Relaxed surfaces of Ge3Ga16Zn5As24 (P2)

Miller indices refer to the conventional cell with roughly a = 8.0 Å, b = 5.7 Å, c = 24.0 Å, beta = 89.8°. A slab's termination, or an adsorbate's site, needn't be the most stable one. Unless it was free, the lattice is the bulk crystal's, which may come from another functional.

A (001) slab (24 As, 16 Ga, 3 Ge and 5 Zn atoms), relaxed in RPBE with the first 24 atoms held:
48
Lattice="5.7973 0 0 0 8.1914 0 0 0 36.5128" pbc="T T F"
As 1.212 4.107 5.597
As 1.377 8.171 5.556
Zn 2.513 2.082 6.138
Ga 2.516 6.117 6.232
Ga 0.102 0.001 7.684
As 4.353 2.015 7.769
Ge 0.026 4.064 7.767
As 4.4 6.142 7.84
Ga 2.906 2.037 9.839
Zn 2.912 6.139 9.833
As 1.47 8.161 9.847
As 1.479 4.11 9.852
Ge 0.011 0 11.894
As 4.338 2.051 11.916
Ga 0.013 4.096 11.894
As 4.338 6.141 11.872
As 1.47 0.03 13.942
As 1.479 4.081 13.937
Zn 2.912 2.052 13.955
Ga 2.906 6.155 13.95
Ga 0.025 0.015 16.002
As 4.34 2.062 15.986
Ge 0.002 4.114 15.984
As 4.335 6.163 16.022
As 1.479 0.003 18.021
As 1.445 4.147 18.034
Ga 2.88 2.071 18.054
Zn 2.912 6.169 18.076
Ga 0.029 0.02 20.085
As 4.334 2.07 20.103
Ga 5.769 4.129 20.088
As 4.348 6.178 20.091
As 1.463 0.028 22.128
As 1.465 4.127 22.103
Ga 2.909 2.068 22.188
Ga 2.934 6.184 22.172
Zn 0.038 0.025 24.179
As 4.369 2.059 24.208
Ga 5.789 4.129 24.153
As 4.363 6.192 24.216
As 1.542 0.03 26.179
As 1.514 4.125 26.183
Ga 2.992 2.075 26.34
Ga 2.989 6.175 26.349
Ga 5.495 0.03 27.805
Ga 5.466 4.125 27.83
As 4.271 2.074 28.516
As 4.275 6.177 28.52

A (001) slab with H added as an adsorbate (48 As, 32 Ga, 6 Ge, 1 H and 10 Zn atoms), relaxed in RPBE with the first 48 atoms held:
97
Lattice="5.7973 8.1914 0 -5.7973 8.1914 0 0 0 36.5128" pbc="T T F"
As -1.552 6.179 5.506
As 4.246 6.179 5.506
As -1.556 10.262 5.51
As 4.241 10.262 5.51
Ga -0.362 4.124 6.184
Ga -0.325 8.222 6.213
Ga 5.473 8.222 6.213
Ga -0.362 12.315 6.184
Ga -2.828 6.178 7.687
Ga 2.969 6.178 7.687
Ga -2.824 10.263 7.696
Ga 2.974 10.263 7.696
As 1.494 4.124 7.818
As -4.279 8.221 7.837
As 1.518 8.221 7.837
As 1.494 12.315 7.818
Zn 0.007 0.029 9.827
Ga -0.042 4.125 9.827
As -1.457 6.194 9.819
As 4.341 6.194 9.819
Zn 0.007 8.221 9.827
As -1.457 10.247 9.834
As 4.341 10.247 9.834
Ga -0.042 12.316 9.827
As 1.438 4.128 11.882
Ga -2.881 6.185 11.874
Ga 2.916 6.185 11.874
As -4.357 8.217 11.869
As 1.441 8.217 11.869
Ga -2.913 10.258 11.861
Ga 2.884 10.258 11.861
As 1.438 12.32 11.882
Ga -0.037 4.128 13.921
As -1.452 6.177 13.93
As 4.345 6.177 13.93
Ga -5.775 8.211 13.933
Ga 0.022 8.211 13.933
As -1.468 10.261 13.918
As 4.33 10.261 13.918
Ga -0.037 12.319 13.921
Zn -2.894 6.168 15.944
Zn 2.903 6.168 15.944
As 1.443 4.146 15.975
As -4.319 8.196 15.991
As 1.479 8.196 15.991
Ga -2.925 10.264 15.966
Ga 2.872 10.264 15.966
As 1.443 12.337 15.975
As -1.458 2.062 18.027
Ge 0.004 4.116 18.028
As -1.464 6.165 17.991
As 4.336 6.166 17.987
Ga -5.767 8.208 18.015
Ga 0.024 8.208 18.008
As -1.461 10.255 18.03
Ge 0.004 12.306 18.028
As 1.479 4.087 20.079
Ga -2.886 6.158 20.065
Ga 2.912 6.158 20.057
As -4.326 8.223 20.081
As 1.469 8.224 20.069
Zn -2.886 10.247 20.061
Zn 2.913 10.246 20.053
As 1.479 12.276 20.079
As -1.449 2.051 22.086
Ga 0.021 4.099 22.126
As -1.458 6.145 22.148
As 4.347 6.144 22.132
Ge -5.774 8.194 22.139
Ge 0.01 8.197 22.112
As -1.459 10.247 22.102
Ga 0.024 12.287 22.127
Zn 2.911 6.145 24.149
As 1.488 4.107 24.169
Zn -2.882 6.168 24.183
As -4.345 8.176 24.216
As 1.478 8.175 24.154
Ga -2.873 10.22 24.186
Ga 2.933 10.238 24.155
As 1.499 12.306 24.165
As -1.367 14.321 26.144
As -1.422 2.04 26.243
Ge 0.039 4.086 26.238
As -1.42 6.142 26.216
Ga 0.036 8.201 26.206
Ge 0.049 12.243 26.232
As -1.456 10.228 26.288
Ga -5.685 8.205 26.376
Ga 2.616 5.917 27.767
Ga -3.307 6.157 27.832
Zn -3.313 10.252 27.915
Zn 2.608 10.522 27.9
As 1.673 8.193 28.148
As 1.176 4.084 28.464
As -4.455 8.185 28.533
As 1.151 12.36 28.471
H 0.652 7.973 29.264

A (001) slab with H added as an adsorbate (48 As, 32 Ga, 6 Ge, 1 H and 10 Zn atoms), relaxed in RPBE with the first 48 atoms held:
97
Lattice="5.7973 8.1914 0 -5.7973 8.1914 0 0 0 36.5128" pbc="T T F"
As 1.212 4.107 5.597
As -4.42 8.171 5.556
As 1.377 8.171 5.556
As 1.212 12.299 5.597
Zn -3.285 10.273 6.138
Zn 2.513 10.273 6.138
Ga -3.282 6.117 6.232
Ga 2.516 6.117 6.232
Ga -5.695 8.192 7.684
Ga 0.102 8.192 7.684
Ge 0.026 4.064 7.767
As -1.397 6.142 7.84
As -1.444 10.207 7.769
As 4.353 10.207 7.769
Ge 0.026 12.255 7.767
As -1.397 14.333 7.84
Zn -2.885 6.139 9.833
Zn 2.912 6.139 9.833
As -4.327 8.161 9.847
As 1.47 8.161 9.847
Ga -2.892 10.228 9.839
Ga 2.906 10.228 9.839
As 1.479 4.11 9.852
As 1.479 12.302 9.852
Ga 0.013 4.096 11.894
As -1.46 6.141 11.872
As 4.338 6.141 11.872
Ge -5.787 8.191 11.894
Ge 0.011 8.191 11.894
As -1.46 10.242 11.916
As 4.338 10.242 11.916
Ga 0.013 12.287 11.894
As 1.479 4.081 13.937
As -4.327 8.222 13.942
As 1.47 8.222 13.942
As 1.479 12.273 13.937
Ga -2.892 6.155 13.95
Ga 2.906 6.155 13.95
Zn -2.885 10.244 13.955
Zn 2.912 10.244 13.955
As -1.458 2.062 15.986
Ge 0.002 4.114 15.984
As -1.462 6.163 16.022
As 4.335 6.163 16.022
Ga -5.772 8.206 16.002
Ga 0.025 8.206 16.002
As -1.458 10.253 15.986
Ge 0.002 12.305 15.984
As 1.439 4.143 18.036
As -4.322 8.194 18.02
As 1.472 8.194 18.022
As 1.443 12.336 18.033
Zn -2.888 6.168 18.076
Zn 2.903 6.168 18.068
Ga -2.92 10.262 18.052
Ga 2.878 10.259 18.053
Ga -0.042 4.126 20.086
As -1.457 6.176 20.094
As 4.341 6.176 20.076
Ga -5.772 8.209 20.08
Ga 0.021 8.21 20.084
As -1.472 10.261 20.106
As 4.325 10.257 20.107
Ga -0.039 12.319 20.08
As 1.442 4.126 22.111
Ga 2.914 6.185 22.131
As -4.347 8.214 22.131
As 1.438 8.213 22.14
As 1.453 12.318 22.102
Ga -2.873 6.185 22.164
Ga 2.883 10.248 22.177
Ga -2.913 10.258 22.175
Ga -0.057 4.124 24.141
Ga -0.05 12.312 24.117
Zn 0.011 0.031 24.151
As -1.464 6.19 24.231
As 4.349 6.195 24.174
Zn 0.003 8.212 24.175
As -1.449 10.249 24.203
As 4.346 10.24 24.206
As 1.45 4.102 26.205
Ga 2.859 6.167 26.166
As -4.259 8.23 26.17
As 1.486 8.237 26.214
As 1.494 12.301 26.168
Ga -2.818 10.281 26.305
Ga 2.975 10.257 26.307
Ga -2.824 6.165 26.351
Ga -0.337 8.189 27.843
Ga 5.582 8.462 27.822
Ga -0.267 12.076 27.838
Ga -0.376 4.148 27.86
As -1.285 14.365 28.136
As -1.586 6.174 28.565
As -1.623 10.205 28.572
As 4.179 10.312 28.571
H 3.593 6.18 29.355

A (001) slab with O added as an adsorbate (48 As, 32 Ga, 6 Ge, 1 O and 10 Zn atoms), relaxed in RPBE with the first 48 atoms held:
97
Lattice="5.7973 8.1914 0 -5.7973 8.1914 0 0 0 36.5128" pbc="T T F"
As -1.552 6.179 5.506
As 4.246 6.179 5.506
As -1.556 10.262 5.51
As 4.241 10.262 5.51
Ga -0.362 4.124 6.184
Ga -0.325 8.222 6.213
Ga 5.473 8.222 6.213
Ga -0.362 12.315 6.184
Ga -2.828 6.178 7.687
Ga 2.969 6.178 7.687
Ga -2.824 10.263 7.696
Ga 2.974 10.263 7.696
As 1.494 4.124 7.818
As -4.279 8.221 7.837
As 1.518 8.221 7.837
As 1.494 12.315 7.818
Zn 0.007 0.029 9.827
Ga -0.042 4.125 9.827
As -1.457 6.194 9.819
As 4.341 6.194 9.819
Zn 0.007 8.221 9.827
As -1.457 10.247 9.834
As 4.341 10.247 9.834
Ga -0.042 12.316 9.827
As 1.438 4.128 11.882
Ga -2.881 6.185 11.874
Ga 2.916 6.185 11.874
As -4.357 8.217 11.869
As 1.441 8.217 11.869
Ga -2.913 10.258 11.861
Ga 2.884 10.258 11.861
As 1.438 12.32 11.882
Ga -0.037 4.128 13.921
As -1.452 6.177 13.93
As 4.345 6.177 13.93
Ga -5.775 8.211 13.933
Ga 0.022 8.211 13.933
As -1.468 10.261 13.918
As 4.33 10.261 13.918
Ga -0.037 12.319 13.921
Zn -2.894 6.168 15.944
Zn 2.903 6.168 15.944
As 1.443 4.146 15.975
As -4.319 8.196 15.991
As 1.479 8.196 15.991
Ga -2.925 10.264 15.966
Ga 2.872 10.264 15.966
As 1.443 12.337 15.975
As -1.458 2.062 18.026
Ge 0.001 4.118 18.024
As -1.471 6.164 18
As 4.343 6.165 17.982
Ga -5.763 8.208 18.021
Ga 0.023 8.205 18.008
As -1.458 10.255 18.025
Ge 0.009 12.306 18.033
Ga 2.91 6.157 20.046
As 1.476 4.088 20.063
Ga -2.883 6.155 20.089
As -4.324 8.222 20.088
As 1.47 8.218 20.062
Zn -2.885 10.248 20.055
Zn 2.912 10.242 20.056
As 1.479 12.275 20.086
As -1.447 2.061 22.079
Ga 0.027 4.102 22.114
Ge -5.777 8.199 22.15
Ge 0.022 8.191 22.118
As -1.445 10.233 22.078
Ga 0.025 12.285 22.146
As -1.447 14.337 22.11
As -1.466 6.143 22.187
As 1.541 4.079 24.105
Zn 2.914 6.153 24.127
As 1.5 8.194 24.142
Zn -2.946 6.157 24.22
As -4.378 8.183 24.244
Ga -2.851 10.183 24.156
Ga 2.937 10.259 24.159
As 1.451 12.296 24.211
As -1.271 6.161 26.111
As -1.431 14.343 26.133
As -1.471 2.091 26.244
Ge 0.131 4.061 26.184
As -1.467 10.166 26.247
Ga 0.189 8.229 26.305
Ge -0.057 12.241 26.275
Ga -0.001 0.041 26.393
O -1.888 6.042 27.794
Ga 2.509 6.119 27.763
Zn -3.31 10.172 27.893
Zn 2.491 10.403 27.887
Ga -3.704 6.163 28.194
As 1.252 4.091 28.383
As 1.448 8.213 28.43
As 0.937 12.203 28.528
As -4.74 8.313 28.623

A (001) slab with O added as an adsorbate (48 As, 32 Ga, 6 Ge, 1 O and 10 Zn atoms), relaxed in RPBE with the first 48 atoms held:
97
Lattice="5.7973 8.1914 0 -5.7973 8.1914 0 0 0 36.5128" pbc="T T F"
As -1.552 6.179 5.506
As 4.246 6.179 5.506
As -1.556 10.262 5.51
As 4.241 10.262 5.51
Ga -0.362 4.124 6.184
Ga -0.325 8.222 6.213
Ga 5.473 8.222 6.213
Ga -0.362 12.315 6.184
Ga -2.828 6.178 7.687
Ga 2.969 6.178 7.687
Ga -2.824 10.263 7.696
Ga 2.974 10.263 7.696
As 1.494 4.124 7.818
As -4.279 8.221 7.837
As 1.518 8.221 7.837
As 1.494 12.315 7.818
Zn 0.007 0.029 9.827
Ga -0.042 4.125 9.827
As -1.457 6.194 9.819
As 4.341 6.194 9.819
Zn 0.007 8.221 9.827
As -1.457 10.247 9.834
As 4.341 10.247 9.834
Ga -0.042 12.316 9.827
As 1.438 4.128 11.882
Ga -2.881 6.185 11.874
Ga 2.916 6.185 11.874
As -4.357 8.217 11.869
As 1.441 8.217 11.869
Ga -2.913 10.258 11.861
Ga 2.884 10.258 11.861
As 1.438 12.32 11.882
Ga -0.037 4.128 13.921
As -1.452 6.177 13.93
As 4.345 6.177 13.93
Ga -5.775 8.211 13.933
Ga 0.022 8.211 13.933
As -1.468 10.261 13.918
As 4.33 10.261 13.918
Ga -0.037 12.319 13.921
Zn -2.894 6.168 15.944
Zn 2.903 6.168 15.944
As 1.443 4.146 15.975
As -4.319 8.196 15.991
As 1.479 8.196 15.991
Ga -2.925 10.264 15.966
Ga 2.872 10.264 15.966
As 1.443 12.337 15.975
As -1.459 2.062 18.027
Ge 0.004 4.114 18.027
As -1.463 6.164 17.99
As 4.337 6.164 17.987
Ga -5.768 8.208 18.016
Ga 0.027 8.206 18.014
As -1.458 10.254 18.025
Ge 0.006 12.306 18.03
As 1.475 4.083 20.073
Ga -2.887 6.158 20.067
Ga 2.91 6.155 20.059
As -4.328 8.224 20.078
As 1.47 8.22 20.074
Zn -2.883 10.246 20.056
Zn 2.912 10.243 20.058
As 1.479 12.276 20.079
Ga 0.018 4.09 22.126
As -1.454 6.14 22.142
As 4.344 6.141 22.13
Ge -5.781 8.194 22.138
Ge 0.022 8.193 22.134
As -1.45 10.243 22.085
As 4.337 10.241 22.094
Ga 0.028 12.286 22.137
As 1.499 4.106 24.146
Ga -2.889 10.217 24.145
Zn -2.88 6.139 24.18
Zn 2.911 6.154 24.153
As -4.335 8.161 24.194
As 1.463 8.175 24.192
Ga 2.938 10.227 24.19
As 1.475 12.295 24.19
As -1.38 6.137 26.189
As -1.48 10.219 26.225
As -1.414 14.358 26.162
As -1.39 2.041 26.251
Ge 0.096 4.097 26.263
Ga 0.067 8.239 26.313
Ge 0.002 12.259 26.269
Ga -5.68 8.186 26.355
Ga 2.501 6.366 27.745
Ga -3.285 6.072 27.766
Zn 2.55 10.349 27.821
Zn -3.049 9.917 28.085
As 1.185 12.292 28.44
As -4.491 8.04 28.531
As 1.303 8.335 28.468
As 1.059 4.457 28.642
O 2.291 3.295 29.096

A (001) slab with O added as an adsorbate (48 As, 32 Ga, 6 Ge, 1 O and 10 Zn atoms), relaxed in RPBE with the first 48 atoms held:
97
Lattice="5.7973 8.1914 0 -5.7973 8.1914 0 0 0 36.5128" pbc="T T F"
As 1.212 4.107 5.597
As -4.42 8.171 5.556
As 1.377 8.171 5.556
As 1.212 12.299 5.597
Zn -3.285 10.273 6.138
Zn 2.513 10.273 6.138
Ga -3.282 6.117 6.232
Ga 2.516 6.117 6.232
Ga -5.695 8.192 7.684
Ga 0.102 8.192 7.684
Ge 0.026 4.064 7.767
As -1.397 6.142 7.84
As -1.444 10.207 7.769
As 4.353 10.207 7.769
Ge 0.026 12.255 7.767
As -1.397 14.333 7.84
Zn -2.885 6.139 9.833
Zn 2.912 6.139 9.833
As -4.327 8.161 9.847
As 1.47 8.161 9.847
Ga -2.892 10.228 9.839
Ga 2.906 10.228 9.839
As 1.479 4.11 9.852
As 1.479 12.302 9.852
Ga 0.013 4.096 11.894
As -1.46 6.141 11.872
As 4.338 6.141 11.872
Ge -5.787 8.191 11.894
Ge 0.011 8.191 11.894
As -1.46 10.242 11.916
As 4.338 10.242 11.916
Ga 0.013 12.287 11.894
As 1.479 4.081 13.937
As -4.327 8.222 13.942
As 1.47 8.222 13.942
As 1.479 12.273 13.937
Ga -2.892 6.155 13.95
Ga 2.906 6.155 13.95
Zn -2.885 10.244 13.955
Zn 2.912 10.244 13.955
As -1.458 2.062 15.986
Ge 0.002 4.114 15.984
As -1.462 6.163 16.022
As 4.335 6.163 16.022
Ga -5.772 8.206 16.002
Ga 0.025 8.206 16.002
As -1.458 10.253 15.986
Ge 0.002 12.305 15.984
As 1.441 4.145 18.034
As -4.313 8.194 18.016
As 1.466 8.195 18.031
Ga 2.87 10.26 18.044
As 1.442 12.337 18.034
Zn -2.886 6.167 18.078
Zn 2.898 6.17 18.064
Ga -2.918 10.263 18.055
Ga -0.041 4.123 20.08
As -1.458 6.175 20.103
As 4.339 6.18 20.074
Ga -5.78 8.21 20.06
Ga 0.02 8.21 20.102
As -1.472 10.262 20.114
As 4.325 10.256 20.087
Ga -0.041 12.323 20.08
As 1.453 4.134 22.092
Ga 2.916 6.192 22.134
As -4.349 8.216 22.109
As 1.452 12.307 22.094
Ga -2.885 6.182 22.174
As 1.428 8.215 22.179
Ga 2.888 10.246 22.151
Ga -2.912 10.256 22.191
Zn 0.002 0.023 24.135
As -1.41 2.084 24.14
Ga -0.031 4.173 24.125
Ga -0.031 12.274 24.127
Zn -0.042 8.217 24.212
As -1.418 14.354 24.151
As -1.502 6.191 24.259
As -1.498 10.248 24.252
As -4.329 8.216 26.15
As 1.64 8.223 26.123
As 1.433 4.189 26.174
As 1.433 12.245 26.178
Ga 3.057 6.142 26.272
Ga -2.943 10.3 26.341
Ga 3.066 10.296 26.262
Ga -2.941 6.133 26.351
Ga -0.408 4.167 27.839
O 1.007 8.249 27.817
Ga 5.438 8.219 27.791
Ga -0.414 12.259 27.842
Ga -0.793 8.228 28.23
As 4.233 6.165 28.495
As 4.229 10.27 28.492
As -1.846 6.034 28.613
As -1.874 10.408 28.616

A (001) slab (48 As, 32 Ga, 6 Ge and 10 Zn atoms), relaxed in RPBE with the first 48 atoms held:
96
Lattice="5.7973 8.1914 0 -5.7973 8.1914 0 0 0 36.5128" pbc="T T F"
As -1.552 6.179 5.506
As 4.246 6.179 5.506
As -1.556 10.262 5.51
As 4.241 10.262 5.51
Ga -0.362 4.124 6.184
Ga -0.325 8.222 6.213
Ga 5.473 8.222 6.213
Ga -0.362 12.315 6.184
Ga -2.828 6.178 7.687
Ga 2.969 6.178 7.687
Ga -2.824 10.263 7.696
Ga 2.974 10.263 7.696
As 1.494 4.124 7.818
As -4.279 8.221 7.837
As 1.518 8.221 7.837
As 1.494 12.315 7.818
Zn 0.007 0.029 9.827
Ga -0.042 4.125 9.827
As -1.457 6.194 9.819
As 4.341 6.194 9.819
Zn 0.007 8.221 9.827
As -1.457 10.247 9.834
As 4.341 10.247 9.834
Ga -0.042 12.316 9.827
As 1.438 4.128 11.882
Ga -2.881 6.185 11.874
Ga 2.916 6.185 11.874
As -4.357 8.217 11.869
As 1.441 8.217 11.869
Ga -2.913 10.258 11.861
Ga 2.884 10.258 11.861
As 1.438 12.32 11.882
Ga -0.037 4.128 13.921
As -1.452 6.177 13.93
As 4.345 6.177 13.93
Ga -5.775 8.211 13.933
Ga 0.022 8.211 13.933
As -1.468 10.261 13.918
As 4.33 10.261 13.918
Ga -0.037 12.319 13.921
Zn -2.894 6.168 15.944
Zn 2.903 6.168 15.944
As 1.443 4.146 15.975
As -4.319 8.196 15.991
As 1.479 8.196 15.991
Ga -2.925 10.264 15.966
Ga 2.872 10.264 15.966
As 1.443 12.337 15.975
As -1.458 2.063 18.026
Ge 0.006 4.116 18.029
As -1.46 6.165 17.987
As 4.337 6.165 17.987
Ga -5.768 8.208 18.016
Ga 0.029 8.208 18.016
As -1.458 10.255 18.027
Ge 0.006 12.307 18.029
As 1.479 4.084 20.074
Ga -2.884 6.157 20.063
Ga 2.912 6.157 20.062
As -4.324 8.222 20.074
As 1.473 8.223 20.074
Zn -2.881 10.245 20.062
Zn 2.916 10.245 20.061
As 1.48 12.276 20.074
As -1.449 2.051 22.089
Ga 0.03 4.094 22.135
As -1.449 6.143 22.132
As 4.348 6.143 22.131
Ge -5.773 8.195 22.137
Ge 0.026 8.195 22.138
As -1.448 10.243 22.089
Ga 0.03 12.286 22.134
As 1.5 4.108 24.162
Zn -2.879 6.156 24.166
Zn 2.925 6.156 24.169
As -4.332 8.174 24.193
As 1.466 8.173 24.196
Ga -2.858 10.222 24.178
Ga 2.939 10.221 24.178
As 1.499 12.298 24.161
Ge 0.042 4.072 26.245
As -1.392 6.146 26.164
Ge 0.043 12.263 26.245
As -1.388 14.336 26.168
As -1.432 2.025 26.257
As -1.433 10.217 26.259
Ga -5.696 8.195 26.357
Ga 0.099 8.196 26.358
Ga -3.269 6.119 27.778
Ga 2.525 6.122 27.776
Zn -3.289 10.278 27.878
Zn 2.512 10.286 27.876
As 1.22 4.119 28.417
As 1.219 12.309 28.419
As -4.404 8.172 28.47
As 1.397 8.176 28.467
